Relaxed structures: Mg3Cu on amorphous ZrO2

The learned potential PET-MAD made the oxide and the electrode by melting and quenching. DFT then relaxed the atoms toward forces of 0.1 eV/Å.

A periodic stack of oxide and electrode (Cu15Mg44O84Zr42), relaxed in r2SCAN:
185
Lattice="10.5 0 0 0 10.5 0 0 0 25.8168" pbc="T T T"
Zr 3.604 2.931 0.024
Zr 1.245 6.396 0.276
Zr 9.565 9.694 0.668
Zr 10.24 2.723 0.769
O 8.233 7.986 0.805
Zr 6.96 1.411 1.048
O 0.658 4.604 1.045
O 3.535 0.805 1.141
O 0.443 0.739 1.165
O 5.447 3.061 1.196
O 0.4 8.128 1.221
O 5.155 8.503 1.312
O 8.192 3.194 1.433
Zr 6.902 4.791 1.784
O 5.023 5.96 1.83
O 7.887 10.219 1.806
O 2.841 3.155 1.954
O 2.275 6.382 2.159
Zr 7.104 8.358 2.403
O 2.719 9.097 2.385
Zr 1.994 0.476 2.465
O 7.739 6.326 2.8
Zr 4.006 7.498 2.834
O 0.173 2.799 2.862
O 6.07 1.272 3.024
Zr 1.523 4.485 3.028
Zr 4.551 2.799 3.176
Zr 1.036 7.912 3.259
O 0.087 6.04 3.449
O 6.102 4.155 3.636
O 0.543 9.942 3.616
O 3.07 1.369 3.989
O 5.629 8.038 3.95
O 8.443 8.524 3.954
O 8.678 1.028 4.144
O 3.377 4.406 4.075
Zr 8.921 6.519 4.538
O 2.673 7.539 4.484
Zr 9.738 2.758 4.713
O 8.647 4.489 4.742
Zr 6.804 1.025 4.988
O 1.023 3.86 5.027
Zr 9.617 9.886 5.199
O 5.166 2.39 5.264
O 0.08 7.908 5.256
Zr 6.552 4.328 5.594
O 7.098 6.414 5.728
O 5.261 10.235 5.657
Zr 3.631 0.889 5.855
Zr 2.869 4.219 6.018
Zr 5.996 8.254 6.016
O 7.695 2.584 6.071
O 10.247 1.33 6.164
O 7.719 9.902 6.16
O 2.25 10.007 6.213
Zr 2.043 7.954 6.422
O 4.816 4.834 6.518
O 4.241 7.799 6.726
O 2.865 2.412 6.96
O 2.213 5.881 6.969
Mg 0.872 0.335 7.503
Mg 9.025 2.335 7.647
Mg 4.248 6.177 7.898
Mg 7.859 9.818 8.293
Mg 0.771 5.369 8.388
Mg 8.108 6.09 8.692
Mg 2.367 2.553 8.919
Mg 0.037 8.387 8.946
Cu 9.446 3.98 9.752
Mg 2.5 9.997 9.894
Mg 7.222 2.332 9.986
Mg 10.294 1.247 10.197
Mg 4.726 4.412 10.379
Mg 5.543 7.289 10.393
Cu 10.341 6.341 10.61
Mg 2.412 6.906 10.584
Mg 5.523 10.354 10.744
Cu 7.392 4.846 10.966
Mg 8.255 7.85 11.055
Mg 1.125 4.015 11.332
Mg 3.422 1.874 11.661
Cu 8.908 2.855 11.915
Mg 0.374 9.012 11.891
Mg 8.071 0.339 12.4
Cu 6.396 8.793 12.532
Mg 9.305 5.258 12.71
Mg 6.155 2.857 12.764
Mg 6.439 6.122 13.034
Mg 0.36 1.566 13.129
Mg 3.54 4.872 13.088
Mg 3.814 8.499 13.053
Cu 5.285 0.317 13.51
Mg 1.286 6.738 13.531
Mg 8.652 8.033 13.934
Cu 0.871 3.994 14.065
Mg 3.272 2.21 14.505
Mg 8.471 3.07 14.645
Cu 4.717 6.546 14.781
Cu 5.928 8.71 14.847
Mg 0.793 9.528 15.006
Cu 5.841 1.654 15.417
Mg 5.525 4.218 15.449
Cu 2.877 7.787 15.446
Mg 8.056 0.071 15.474
Mg 10.012 5.719 15.703
Cu 7.103 6.714 15.732
Mg 2.524 5.116 15.876
Mg 0.621 2.238 16.11
Mg 4.064 10.029 16.151
Cu 9.172 8.091 16.414
Mg 4.843 6.894 17.265
Cu 9.994 10.153 17.342
Mg 3.482 2.26 17.439
Mg 1.229 7.976 17.375
Mg 7.777 5.016 17.475
Mg 6.964 8.939 17.521
Cu 1.795 0.242 17.573
Mg 6.877 1.824 17.863
O 6.844 3.654 18.752
Mg 10.332 1.736 19.044
O 4.77 5.765 19.133
O 5.801 0.827 19.309
O 8.558 5.613 19.28
O 3.644 2.595 19.447
O 1.264 7.642 19.442
O 7.287 8.811 19.561
O 8.398 1.794 19.675
Zr 0.155 5.873 19.655
Zr 6.734 6.893 19.717
O 2.052 5.186 19.764
O 10.444 3.66 19.887
Zr 5.158 3.926 19.95
Zr 1.008 9.682 20.043
Zr 3.326 7.017 20.101
Zr 3.95 0.529 20.213
Zr 8.338 3.75 20.325
Zr 7.395 0.136 20.448
O 1.365 1.261 20.41
O 3.048 9.26 20.498
O 9.504 9.921 20.613
Zr 2.011 3.283 20.71
O 6.697 5.078 21.042
O 5.233 7.504 20.955
O 3.774 4.398 21.403
O 6.019 2.758 21.603
O 10.207 6.012 21.556
O 5.614 10.329 21.725
O 3.401 1.505 22.029
O 2.986 6.925 22.114
O 0.868 8.994 22.224
O 8.782 3.536 22.29
O 7.928 0.597 22.487
O 1.495 3.756 22.649
Zr 9.461 9.618 22.638
O 7.766 8.325 22.705
Zr 5.694 8.369 22.686
Zr 6.422 4.463 23.041
Zr 5.345 1.511 23.155
Zr 3.158 5.077 23.23
O 10.426 0.906 23.271
Zr 10.088 5.105 23.372
O 8.028 5.652 23.451
O 5.105 6.031 23.489
Zr 2.242 8.255 23.51
O 4.083 9.227 23.544
Zr 1.909 1.284 23.646
Zr 8.756 2.051 23.732
O 4.519 3.5 23.826
O 1.487 6.216 23.973
O 6.846 2.673 24.134
O 3.848 1.251 24.539
O 9.43 9.015 24.619
O 1.975 10.029 24.634
O 9.809 3.508 24.7
Zr 8.063 7.293 24.721
O 6.069 8.017 24.722
O 9.864 6.311 25.066
O 1.684 2.479 25.248
O 5.945 0.373 25.463
O 3.327 5.045 25.456
O 3.094 7.74 25.485
O 8.793 1.19 25.68
Zr 4.9 6.561 25.675
Zr 4.109 9.845 25.666
O 6.797 5.662 25.77

A periodic stack of oxide and electrode (Cu15Mg44O84Zr42), relaxed in r2SCAN:
185
Lattice="10.5 0 0 0 10.5 0 0 0 25.9123" pbc="T T T"
O 2.974 9.187 0.049
Zr 6.868 0.72 0.081
Zr 6.837 5.521 0.364
Zr 1.826 3.314 0.508
O 2.519 1.446 0.968
Zr 9.11 3.166 1.002
O 2.928 6.747 1.044
O 0.258 4.63 1.138
O 5.089 1.006 1.194
Zr 8.943 8.765 1.235
O 10.456 7.111 1.634
Zr 1.79 8.527 1.551
O 0.214 2.204 1.657
O 7.87 0.013 1.803
O 3.304 3.768 1.893
O 8.286 4.951 1.985
O 5.701 5.133 2.088
O 0.16 9.729 2.06
O 7.631 2.569 2.266
O 7.895 7.827 2.645
Zr 3.833 1.836 2.717
Zr 3.669 5.74 2.749
O 2.796 10.194 2.813
Zr 10.164 5.581 2.977
Zr 0.622 0.872 3.199
Zr 6.851 4.155 3.45
O 2.384 7.711 3.432
Zr 7.306 0.845 3.6
O 5.562 2.402 3.606
O 1.634 5.21 3.646
O 5.873 9.75 3.736
O 4.871 7.204 3.849
O 2.125 2.178 3.902
O 9.395 1.508 3.961
Zr 3.934 9.14 4.154
O 9.084 4.337 4.442
O 4.185 4.587 4.371
O 10.13 6.959 4.417
Zr 7 8.072 4.39
O 7.007 5.849 4.766
O 8.186 9.822 4.753
O 4.052 0.678 5.067
O 0.667 10.321 5.11
O 7.248 2.045 5.379
Zr 2.106 4.021 5.351
Zr 1.554 7.154 5.362
Zr 9.249 2.532 5.819
Zr 5.072 5.874 5.825
O 2.885 8.81 5.849
O 0.776 2.496 6.029
Zr 9.144 5.862 6.036
Zr 2.237 0.802 6.126
O 0.625 5.269 6.145
O 3.032 5.956 6.13
O 8.275 7.777 6.135
O 5.588 7.897 6.235
Zr 9.57 9.512 6.24
Zr 5.292 2.101 6.266
O 3.279 2.784 6.538
O 5.762 4.072 6.516
O 0.325 7.924 6.765
O 9.176 0.915 7.141
O 8.872 4.052 7.196
Mg 4.177 8.752 7.424
Mg 7.048 7.78 7.721
Mg 7.032 4.39 8.054
Cu 4.828 0.535 8.45
Mg 7.598 0.658 8.514
Mg 3.097 2.607 8.587
Mg 0.127 0.861 8.748
Mg 0.717 8.301 8.664
Cu 2.474 10.422 8.669
Mg 10.142 4.162 8.921
Cu 5.827 2.431 9.34
Cu 8.945 9.269 9.799
Mg 5.467 6.212 10.021
Mg 8.576 6.663 10.134
Mg 6.052 9.184 10.217
Mg 2.319 5.319 10.292
Mg 3.135 8.168 10.544
Cu 1.514 2.804 10.664
Cu 0.607 7.094 10.85
Mg 3.382 0.69 11.049
Mg 7.366 3.963 11.038
Mg 4.422 3.481 11.213
Mg 9.621 1.765 11.415
Mg 0.7 9.67 11.534
Mg 6.325 1.352 11.776
Mg 10.36 4.698 11.874
Cu 6.881 7.367 12.096
Mg 8.063 9.751 12.311
Cu 1.518 1.57 12.804
Mg 9.545 7.461 12.812
Mg 4.78 5.939 13.083
Mg 1.825 6.959 13.231
Mg 4.981 9.026 13.159
Mg 2.537 3.892 13.256
Cu 8.14 2.568 13.354
Cu 5.881 3.425 13.456
Mg 7.727 5.267 13.534
Mg 4.191 1.492 13.873
Mg 10.015 0.511 14.169
Mg 2.235 9.737 14.429
Mg 10.279 3.444 14.495
Mg 7.436 8.095 14.684
Mg 7.029 0.727 14.883
Cu 3.641 7.509 15.045
Cu 10.323 8.6 15.002
Cu 4.522 3.659 15.39
Mg 9.775 6.208 15.612
Mg 1.987 2.025 15.76
Mg 7.473 3.542 15.884
Mg 2.439 5.255 15.904
Mg 5.664 6.045 16.017
Cu 9.361 1.615 16.448
Mg 4.937 9.08 16.614
Cu 0.582 10.422 16.728
Mg 1.619 7.985 16.988
Mg 8.834 9.252 17.081
Mg 10.442 3.745 17.476
Mg 5.08 3.873 17.99
O 4.951 9.143 18.607
Mg 9.131 1.195 19.069
O 0.805 4.428 19.078
O 1.753 7.692 19.125
O 8.6 8.822 19.058
O 3.645 4.17 19.41
O 5.867 2.77 19.483
Zr 2.358 5.695 19.679
Zr 6.653 9.136 19.766
O 8.874 3.014 19.926
Zr 10.487 8.621 19.928
Zr 3.328 9.03 20.014
O 2.96 0.789 20.296
O 7.543 0.441 20.366
O 10.261 0.342 20.543
Zr 4.081 2.464 20.493
O 9.906 6.46 20.463
O 3.854 7.019 20.601
Zr 10.277 4.331 20.807
O 6.817 7.36 20.831
Zr 7.158 2.984 21.034
O 4.989 9.571 21.101
O 1.631 9.26 21.29
O 1.655 5.173 21.483
O 9.455 8.639 21.827
Zr 1.572 0.899 21.922
O 5.721 4.389 21.873
Zr 8.772 0.145 22.04
O 5.462 1.823 21.957
O 8.517 4.577 22.017
Zr 8.533 6.735 21.963
O 0.398 2.748 22.109
Zr 5.209 6.49 22.088
O 3.002 2.81 22.154
O 8.139 1.989 22.611
O 7.133 9.67 22.92
Zr 5.191 10.427 22.929
O 0.096 0.132 23.218
Zr 1.788 4.171 23.33
O 7.002 6.604 23.319
O 3.153 0.304 23.426
O 4.866 8.036 23.395
O 3.947 5.448 23.505
Zr 0.518 8.593 23.501
O 9.869 6.87 23.586
O 2.245 7.799 23.567
Zr 9.296 3.29 23.747
Zr 4.893 3.407 23.668
O 5.422 1.564 24.48
Zr 6.721 8.195 24.591
O 0.516 3.003 24.794
O 3.158 3.089 24.808
Zr 3.441 6.996 24.898
O 6.087 4.182 25.033
O 1.687 5.532 24.969
O 5.477 9.814 25.077
O 8.796 4.655 25.287
O 8.326 2.059 25.409
O 8.027 9.6 25.439
Zr 3.695 0.552 25.519
Zr 10.27 6.185 25.542
O 0.289 8.365 25.536
O 5.488 6.946 25.733
O 8.17 7.119 25.892

A periodic stack of oxide and electrode (Cu15Mg44O84Zr42), relaxed in r2SCAN:
185
Lattice="10.5 0 0 0 10.5 0 0 0 26.6045" pbc="T T T"
O 2.705 2.418 0.037
O 5.409 5.611 0.045
Zr 3.69 4.334 0.12
Zr 7.307 9.708 0.064
Zr 7.374 2.409 0.34
O 9.289 3.47 0.348
O 1.518 8.366 0.387
O 9.297 8.934 0.848
O 8.454 0.784 0.932
O 0.601 1.25 0.852
O 5.85 0.57 1.142
O 2.769 5.895 1.06
O 7.666 6.27 1.175
O 3.067 0.134 1.3
Zr 5.593 7.037 1.482
O 10.458 6.115 1.592
O 1.09 3.684 1.793
O 4.253 8.468 1.794
O 6.862 8.681 1.899
O 7.189 3.353 2.111
Zr 2.267 1.946 2.181
O 3.745 3.723 2.245
Zr 9.513 4.103 2.34
Zr 9.003 7.44 2.298
Zr 2.061 8.975 2.265
Zr 9.875 0.248 2.381
Zr 2.086 5.188 2.929
Zr 5.173 10.034 2.9
O 1.406 0.34 3.204
Zr 5.501 2.819 3.173
O 0.04 8.75 3.178
O 4.018 1.303 3.306
O 9.81 2.342 3.336
O 5.548 6.354 3.316
O 2.09 7.164 3.347
O 8.541 5.521 3.427
O 6.46 1.128 3.758
O 3.481 9.344 4.088
O 0.323 4.726 4.169
O 8.897 10.454 4.212
O 2.109 2.622 4.35
O 8.511 7.706 4.462
O 6.141 9.213 4.596
O 3.024 5.298 4.836
Zr 6.473 7.16 4.835
O 5.414 3.655 4.909
Zr 2.476 0.424 5.073
Zr 0.196 2.735 5.242
Zr 3.027 7.421 5.158
Zr 9.325 5.754 5.294
Zr 10.081 9.11 5.34
Zr 7.297 0.186 5.38
O 0.51 0.796 5.716
O 1.688 9.013 5.833
Zr 3.362 3.581 5.994
O 8.977 3.724 5.954
O 7.333 5.75 6.018
O 4.84 7.346 6.008
O 10.403 7.188 6.207
O 3.666 1.481 6.289
Zr 6.905 3.719 6.495
O 6.767 1.699 6.636
O 8.547 9.587 6.666
O 1.485 3.472 6.819
O 4.844 3.735 7.388
Mg 1.333 7.753 7.613
Mg 5.037 1.431 7.81
Mg 4.567 7.797 7.9
Mg 7.902 9.364 8.561
Mg 1.07 3.344 8.786
Mg 5.205 4.569 9.134
Cu 5.334 9.687 9.463
Mg 8.263 3.615 9.622
Mg 9.851 6.438 9.733
Mg 2.916 0.01 10.074
Cu 4.17 2.316 10.329
Mg 6.149 7.334 10.347
Mg 2.992 7.454 10.379
Mg 0.311 9.155 10.482
Cu 10.114 1.749 10.697
Cu 8.424 8.345 10.933
Mg 6.568 0.807 11.014
Cu 1.894 2.279 11.042
Cu 0.051 4.185 11.099
Mg 2.985 4.611 11.372
Cu 0.963 6.334 11.84
Cu 4.577 9.154 11.813
Mg 5.831 3.673 11.881
Cu 8.959 0.026 12
Mg 8.179 5.731 11.963
Mg 3.828 1.271 12.645
Mg 8.717 2.781 12.638
Cu 2.251 8.497 12.645
Mg 1.018 0.37 12.722
Mg 6.93 9.046 12.937
Mg 5.106 6.626 13.113
Mg 9.906 8.054 13.143
Mg 1.187 3.341 13.35
Cu 9.919 5.179 13.767
Cu 6.851 4.462 14.086
Mg 1.928 6.304 14.197
Cu 7.633 6.82 14.232
Mg 6.419 1.528 14.292
Mg 4.23 9.387 14.446
Mg 4.179 3.92 14.571
Mg 9.228 0.313 14.755
Mg 1.322 9.153 15.276
Mg 2.504 1.559 15.524
Mg 8.73 3.466 15.579
Mg 9.541 6.706 15.916
Mg 7.091 8.946 15.963
Mg 1.087 4.203 16.173
Cu 6.07 3.219 16.299
Mg 6.429 5.844 16.277
Cu 7.726 1.223 16.76
Mg 5.107 0.789 17.081
Mg 4.418 8.2 17.397
Mg 1.65 6.946 17.531
Mg 4.029 4.517 17.663
Mg 9.639 9.3 17.905
Mg 10.149 1.769 17.976
Mg 2.213 10.261 18.032
Mg 7.453 3.414 18.44
O 1.439 6.538 19.447
O 3.929 4.777 19.664
O 2.313 10.022 20.025
O 9.783 8.631 20.05
O 4.944 1.605 20.296
Zr 4.405 10.035 20.26
O 6.92 3.573 20.373
Zr 3.272 6.647 20.375
O 6.561 9.937 20.424
Mg 6.964 1.381 20.748
Zr 0.474 10.37 20.755
O 9.503 4.951 20.886
Zr 4.753 3.474 20.971
Zr 0.209 6.699 21.016
O 4.646 8.049 21.006
Zr 7.953 8.722 21.14
O 7.018 6.692 21.164
O 1.167 1.713 21.467
Zr 0.115 3.369 21.801
Zr 7.701 4.868 21.83
O 1.859 7.608 21.806
O 1.247 5.056 21.999
O 8.958 10.431 21.991
O 3.98 5.747 22.205
O 3.846 10.45 22.311
O 3.458 2.983 22.413
O 9.341 7.47 22.372
O 5.978 4.058 22.624
Zr 5.516 7.012 22.693
O 1.183 10.066 22.678
O 6.585 1.304 22.791
O 8.903 3.007 22.761
O 6.923 8.78 23.013
Zr 2.383 1.235 23.19
Zr 2.544 4.734 23.614
Zr 5.407 10.134 23.629
Zr 8.582 1.036 23.695
O 7.249 6.119 23.728
O 4.322 8.272 23.716
Zr 2.209 8.533 23.666
O 1.29 3.009 23.801
Zr 5.698 2.878 24.251
Zr 8.803 7.846 24.282
O 4.297 1.355 24.381
O 2.246 6.61 24.474
O 4.184 4.245 24.701
O 0.372 8.248 24.751
O 10.18 1.381 24.952
O 8.791 9.782 24.986
O 2.278 10.339 24.968
O 7.088 1.169 25.204
O 7.239 3.76 25.286
O 9.467 6.219 25.447
O 5.369 9.756 25.619
O 1.647 4.606 25.733
O 7.224 7.813 25.722
Zr 7.447 5.702 25.869
Zr 0.611 2.806 26.097
Zr 0.312 9.974 26.145
Zr 0.945 6.576 26.212
Zr 4.21 0.788 26.411
O 5.25 2.693 26.531

A periodic stack of oxide and electrode (Cu15Mg44O84Zr42), relaxed in r2SCAN:
185
Lattice="10.5 0 0 0 10.5 0 0 0 25.5759" pbc="T T T"
Zr 0.012 7.313 0.043
Zr 7.097 8.765 0.145
O 7.83 0.153 0.243
O 5.837 4.034 0.187
Zr 7.546 5.354 0.248
Zr 3.224 9.439 0.168
O 2.064 5.915 0.259
Zr 6.686 2.044 0.438
O 8.399 3.262 0.353
Zr 4.144 5.839 0.624
O 10.185 1.446 1.055
O 8.323 7.313 1.197
O 0.328 3.869 1.317
O 3.678 7.817 1.424
O 2.443 0.101 1.544
O 10.228 9.276 1.476
O 5.158 1.601 1.711
O 3.354 4.273 1.807
O 0.349 6.786 2.049
O 6.091 9.171 2.026
O 7.813 4.716 2.278
Zr 1.447 5.096 2.324
O 5.415 6.127 2.299
O 7.555 1.855 2.389
Zr 9.153 3.093 2.394
Zr 0.753 0.404 2.548
Zr 3.911 2.545 2.979
Zr 9.392 8.047 3.064
Zr 4.869 7.944 3.162
Zr 6.549 0.325 3.279
O 2.018 1.956 3.458
O 8.375 9.776 3.546
O 9.985 1.709 3.747
O 10.243 4.351 3.734
Zr 6.528 5.18 3.781
O 4.984 3.845 4.144
O 7.921 6.841 4.144
O 0.38 9.617 4.142
O 4.748 0.957 4.152
O 2.26 4.613 4.246
O 3.335 8.703 4.243
O 5.934 9.131 4.587
O 0.013 7.127 4.685
Zr 0.852 2.955 4.983
O 5.335 6.519 4.963
O 7.381 1.204 5.15
O 7.686 4.127 5.136
Zr 9.19 0.223 5.3
Zr 9.347 5.576 5.352
Zr 1.628 8.321 5.366
Zr 3.677 5.103 5.602
Zr 4.424 10.176 5.746
Zr 6.85 7.853 6.089
O 0.13 1.449 6.212
O 2.643 6.755 6.236
O 8.406 9.077 6.283
Zr 6.581 2.756 6.397
O 0.02 4.301 6.362
O 2.547 9.922 6.386
O 8.149 6.325 6.8
O 5.049 1.328 6.897
O 5.077 4.173 6.898
O 5.575 9.109 7.111
Mg 1.208 0.298 7.51
Mg 3.74 2.742 7.715
Mg 9.552 8.692 8.033
Mg 0.934 3.99 8.064
Mg 6.245 0.197 8.218
Mg 2.392 6.869 8.22
Mg 8.364 5.094 8.383
Mg 9.121 1.635 8.477
Mg 5.294 5.176 8.844
Cu 7.018 2.81 9.228
Cu 2.752 4.578 9.709
Cu 10.377 10.425 9.9
Mg 1.627 1.859 10.005
Mg 0.228 6.165 10.138
Cu 9.739 3.694 10.172
Mg 7.798 7.303 10.233
Cu 7.928 9.953 10.193
Mg 5.225 8.745 10.354
Cu 5.989 0.91 10.674
Cu 7.288 4.775 10.666
Cu 3.254 6.687 10.706
Mg 1.957 9.024 10.68
Mg 4.618 3.3 10.967
Cu 5.49 6.171 11.424
Mg 9.046 1.527 11.596
Cu 6.938 2.736 11.807
Mg 1.376 3.79 11.973
Mg 9.689 9.014 12.027
Mg 3.696 0.489 12.127
Cu 0.873 0.816 12.339
Mg 9.125 4.806 12.49
Mg 1.405 6.773 12.743
Mg 6.793 10.255 12.817
Mg 4.171 8.011 12.879
Mg 7.342 7.244 13.085
Cu 6.467 4.696 13.166
Mg 3.816 5.034 13.283
Cu 10.228 2.719 13.74
Mg 5.225 2.318 13.858
Mg 1.653 9.504 13.896
Cu 7.839 2.69 14.069
Mg 2.172 2.005 14.341
Mg 9.415 0.42 14.483
Mg 0.877 4.791 14.9
Mg 10.029 7.536 14.928
Mg 5.483 6.632 15.202
Mg 4.552 9.851 15.156
Mg 8.399 4.921 15.339
Cu 6.019 4.131 15.478
Mg 2.559 7.207 15.527
Mg 7.537 8.795 16.056
Mg 3.549 4.081 16.162
Mg 7.065 1.918 16.469
Mg 0.235 2.572 16.953
Mg 0.414 9.735 16.959
Mg 3.118 1.117 17.32
Mg 6.022 5.361 17.814
Mg 9.396 6.03 17.91
Mg 4.61 8.41 17.901
O 7.48 1.891 18.397
O 5.361 6.897 18.95
O 0.43 9.505 18.941
O 0.232 2.702 18.995
O 7.744 5.545 19.063
O 5.432 9.714 19.202
O 3.008 1.257 19.338
O 3.014 7.949 19.433
O 5.172 4.347 19.53
O 0.196 6.152 19.482
Zr 7.197 0.315 19.681
Zr 7.104 3.363 19.768
O 2.592 4.533 19.907
Zr 0.643 0.911 19.976
Zr 0.987 8 20.063
Zr 3.848 6.167 20.199
Zr 7.035 6.996 20.237
Zr 0.612 4.216 20.319
O 7.872 8.789 20.348
Zr 4.01 2.865 20.447
Zr 3.909 10.133 20.419
O 9.256 0.715 20.644
O 8.818 3.845 21.03
O 1.938 9.816 21.123
O 1.399 2.273 21.388
O 5.433 6.438 21.546
O 6.239 3.186 21.72
O 6.815 0.211 21.806
O 4.047 1.187 21.779
O 2.598 6.872 21.802
O 0.002 8.468 21.822
O 8.186 6.804 21.957
Zr 8.104 1.894 22.18
O 0.534 4.948 22.2
O 4.493 9.055 22.153
O 3.584 3.789 22.307
Zr 8.545 9.034 22.33
Zr 8.997 5.113 22.777
Zr 1.959 8.676 22.963
Zr 2.435 1.948 23.23
O 9.061 0.239 23.28
Zr 5.249 0.284 23.322
Zr 5.193 7.394 23.347
O 9.258 3.134 23.441
Zr 5.396 3.711 23.498
Zr 2.163 5.493 23.524
O 6.737 8.748 23.555
O 7.142 4.979 23.746
O 0.868 6.983 23.769
O 2.972 10.423 23.789
O 6.705 1.848 23.942
O 4.249 5.454 24.088
O 4.281 2.085 24.209
O 0.741 1.299 24.298
O 1.71 3.644 24.263
O 3.414 7.811 24.254
O 9.06 8.507 24.602
O 9.46 5.545 24.899
O 1.158 9.099 24.961
Zr 10.419 3.011 25.052
O 5.16 9.874 25.183
Zr 9.898 10.396 25.152
O 6.005 6.917 25.338

A periodic stack of oxide and electrode (Cu15Mg44O84Zr42), relaxed in r2SCAN:
185
Lattice="10.5 0 0 0 10.5 0 0 0 25.5009" pbc="T T T"
Zr 2.192 2.608 0.09
Zr 2.112 8.271 0.243
Zr 9.813 0.428 0.313
Zr 7.623 3.072 0.532
Zr 9.845 5.769 0.508
O 3.414 4.195 0.627
O 0.502 9.341 0.6
O 0.843 4.061 0.999
O 1.082 6.643 0.964
O 3.74 6.745 1.013
O 3.529 1.353 1.145
O 5.905 9.806 1.063
O 6.428 7.229 1.217
O 0.916 1.482 1.478
O 6.097 4.492 1.528
O 8.517 9.586 1.647
O 6.152 1.909 1.655
O 8.803 4.389 1.723
O 8.736 1.661 1.783
O 3.117 9.229 1.76
Zr 2.352 5.295 2.029
O 9.098 6.901 2.026
Zr 4.86 8.131 2.261
Zr 7.121 0.259 2.59
Zr 10.366 2.946 2.64
Zr 2.539 0.565 2.709
Zr 7.348 5.971 2.731
Zr 9.417 8.559 3.219
Zr 5.488 3.31 3.279
O 3.645 4.35 3.374
O 0.719 4.639 3.444
O 5.395 6.586 3.435
O 2.801 6.922 3.531
O 0.703 9.854 3.572
O 5.804 9.474 3.684
O 4.034 1.769 3.811
O 1.539 2.036 3.907
O 7.037 4.425 4.072
O 6.525 1.604 4.227
O 7.91 7.386 4.151
O 8.412 10.028 4.316
O 9.499 2.172 4.45
O 0.145 7.339 4.44
O 3.182 9.957 4.415
Zr 1.911 8.369 4.716
Zr 4.077 5.924 4.945
Zr 4.925 0.379 5.197
Zr 0.428 0.8 5.237
Zr 0.13 5.497 5.236
Zr 2.94 2.926 5.365
O 4.878 4.057 5.472
Zr 7.982 1.529 5.743
O 2.213 4.837 5.746
Zr 6.995 8.48 5.671
O 5.762 6.656 5.962
O 8.992 5.029 6.213
O 3.047 7.423 6.223
O 6.675 0.029 6.348
O 1.09 9.519 6.266
Zr 6.937 4.903 6.42
O 4.016 1.561 6.531
O 1.394 2.061 6.484
O 9.563 0.727 6.838
O 7.199 2.891 6.906
Mg 9.91 9.171 7.361
Mg 2.096 5.978 7.46
Mg 2.684 9.13 7.53
Mg 5.196 7.341 7.846
Cu 7.846 7.803 8.136
Mg 0.458 1.55 8.23
Mg 9.474 5.82 8.18
Mg 6.432 10.005 8.297
Mg 3.739 1.393 8.61
Mg 6.749 2.871 8.899
Cu 6.914 5.651 9.098
Mg 4.393 4.637 9.348
Cu 4.162 9.287 9.706
Cu 1.79 10.183 9.73
Mg 1.409 4.376 10.047
Mg 2.223 7.574 10.232
Cu 4.841 6.97 10.328
Mg 9.928 9.123 10.26
Mg 7.115 8.232 10.755
Mg 5.624 0.652 10.916
Mg 8.93 3.863 10.864
Mg 0.653 1.343 11.422
Cu 3.143 0.168 11.642
Mg 3.528 2.698 11.585
Mg 6.343 5.468 11.813
Mg 8.279 0.852 12.098
Mg 3.353 5.643 12.091
Mg 10.216 6.502 12.134
Mg 4.454 8.489 12.455
Cu 9.028 8.861 12.665
Mg 1.33 9.103 12.714
Mg 0.973 4.003 13.024
Cu 8.523 4.677 13.208
Mg 6.552 3.035 13.262
Cu 6.79 9.493 13.253
Mg 4.803 0.78 13.726
Cu 10.064 0.182 13.828
Mg 1.969 1.268 13.988
Mg 7.809 7.019 14.06
Mg 3.863 3.764 14.405
Mg 9.42 2.533 14.49
Mg 2.026 6.642 14.54
Cu 10.256 7.808 14.452
Cu 7.347 0.948 14.65
Cu 3.295 9.267 14.741
Cu 10.075 5.376 14.805
Mg 5.014 6.494 14.76
Mg 5.719 9.403 15.629
Mg 8.586 9.414 15.557
Cu 5.703 2.444 15.712
Mg 7.473 4.555 15.773
Mg 1.032 9.592 15.758
Mg 1.416 3.978 16.177
Mg 3.585 1.006 16.636
Mg 10.128 6.875 16.918
Mg 3.447 7.702 16.919
Mg 7.231 1.116 17.283
Mg 4.785 4.427 17.272
Mg 6.893 7.226 17.276
O 2.689 0.606 18.453
O 10.4 6.874 18.888
O 3.14 7.754 18.901
Zr 2.11 2.496 19.096
O 7.551 1.361 19.209
O 4.938 5.085 19.236
O 2.109 4.643 19.271
O 6.892 7.191 19.336
O 0.146 2.724 19.452
O 8.71 4.409 19.542
Zr 3.13 9.587 19.717
O 5.207 9.958 19.671
Zr 0.141 5.064 19.889
Zr 6.861 5.215 19.906
Zr 3.403 6.05 20.152
O 3.754 2.304 20.324
Zr 8.781 2.458 20.332
Zr 5.693 1.403 20.405
O 1.208 9.645 20.432
Zr 10.35 8.121 20.51
O 8.588 9.048 20.524
O 6.688 3.221 20.658
Zr 6.485 8.643 20.67
O 1.516 6.675 21.075
O 4.718 7.574 21.308
O 9.452 6.443 21.414
O 6.825 0.095 21.58
O 0.447 4.197 21.687
O 9.649 1.139 21.823
O 3.206 4.874 21.834
O 3.365 9.813 21.781
O 6.813 5.477 21.93
O 1.717 1.775 21.977
O 5.246 2.064 22.307
Zr 3.387 2.892 22.434
O 8.565 3.315 22.358
Zr 8.584 9.999 22.484
O 10.402 8.99 22.579
Zr 1.5 10.345 22.571
O 7.414 8.179 22.733
Zr 6.56 3.542 22.898
Zr 1.502 5.613 22.874
Zr 10.395 2.699 23.126
Zr 8.347 6.258 23.088
Zr 4.133 8.34 23.181
O 1.756 3.677 23.827
O 4.818 4.272 23.784
O 2.664 6.959 23.911
O 10.209 5.506 23.965
O 2.588 9.451 24.149
O 5.367 9.737 24.089
O 0.663 0.986 24.232
O 3.522 1.765 24.211
O 5.488 7.158 24.31
O 8.33 10.132 24.521
O 6.528 2.117 24.572
O 7.363 4.711 24.568
O 9.322 2.535 24.935
O 8.526 7.171 24.935
Zr 6.959 8.518 25.09
Zr 5.07 0.906 25.26
Zr 5.072 5.433 25.392
